Relaxed surfaces of Bi2TeS2 (Pnma)

Miller indices refer to the conventional cell with roughly a = 11.8 Å, b = 4.1 Å, c = 11.7 Å. A slab's termination, or an adsorbate's site, needn't be the most stable one. Unless it was free, the lattice is the bulk crystal's, which may come from another functional.

A (100) slab (8 Bi, 8 S and 4 Te atoms), relaxed in r2SCAN+rVV10 with the first 6 atoms held:
20
Lattice="4.103 0 0 0 11.5291 0 0 0 25.6684" pbc="T T F"
Te 3.077 0.591 11.381
Bi 3.077 5.397 11.44
S 1.026 3.694 12.114
S 3.077 9.458 13.555
Bi 1.026 11.161 14.228
Te 1.026 6.355 14.287
S 3.077 7.786 7.168
Te 1.026 11.046 7.722
Bi 1.026 6.22 7.979
S 3.077 4.268 9.098
Bi 3.077 9.611 9.226
Bi 1.026 2.174 9.947
S 1.026 7.253 10.29
S 3.077 1.488 15.378
Bi 3.077 7.938 15.722
Bi 1.026 3.846 16.442
S 1.026 10.033 16.571
Bi 3.077 0.456 17.69
Te 3.077 5.281 17.946
S 1.026 2.022 18.501

A (301) slab (24 Bi, 24 S and 12 Te atoms), relaxed in r2SCAN+rVV10 with the first 34 atoms held:
60
Lattice="4.103 0 0 0 36.8278 0 0 0 29.1443" pbc="T T F"
S 3.077 16.205 11.567
Bi 3.077 28.386 11.62
S 1.026 26.061 11.664
Bi 1.026 9.799 12.093
Bi 3.077 23.944 12.147
S 1.026 22.113 12.194
Bi 3.077 6.221 12.4
Bi 1.026 17.573 12.785
S 3.077 1.681 12.99
Bi 1.026 36.678 13.038
Bi 3.077 13.995 13.091
S 3.077 34.56 13.52
S 1.026 7.589 13.617
Bi 1.026 32.236 13.565
Te 3.077 10.755 13.995
Te 3.077 30.279 14.4
S 3.077 18.879 14.52
S 1.026 15.743 14.625
Te 1.026 4.343 14.744
Te 1.026 23.867 15.15
S 3.077 27.032 15.527
S 1.026 0.061 15.624
Bi 3.077 2.386 15.58
Bi 1.026 20.627 16.053
Bi 3.077 34.772 16.107
S 1.026 32.941 16.154
Bi 3.077 17.049 16.359
Bi 1.026 28.401 16.745
S 3.077 12.508 16.95
Bi 1.026 10.678 16.997
Bi 3.077 24.823 17.051
Bi 1.026 6.236 17.524
S 3.077 8.56 17.48
S 1.026 18.417 17.577
S 3.077 4.385 8.002
Bi 1.026 5.958 8.921
S 3.077 27.649 9.025
Bi 1.026 25.863 9.133
Te 1.026 0.569 9.499
S 3.077 23.759 9.581
Bi 1.026 21.356 9.708
Bi 3.077 2.58 10.101
Te 3.077 19.337 10.09
S 3.077 7.75 10.346
Te 1.026 30.348 10.775
S 1.026 4.633 11.079
Te 1.026 13.022 11.187
Te 3.077 21.6 17.957
S 3.077 29.989 18.065
Te 3.077 4.274 18.369
S 1.026 26.872 18.798
Bi 1.026 32.041 19.043
Te 1.026 15.285 19.054
Bi 3.077 13.266 19.436
S 1.026 10.863 19.563
Te 3.077 34.052 19.645
Bi 3.077 8.759 20.011
S 1.026 6.973 20.119
Bi 3.077 28.664 20.223
S 1.026 30.237 21.143
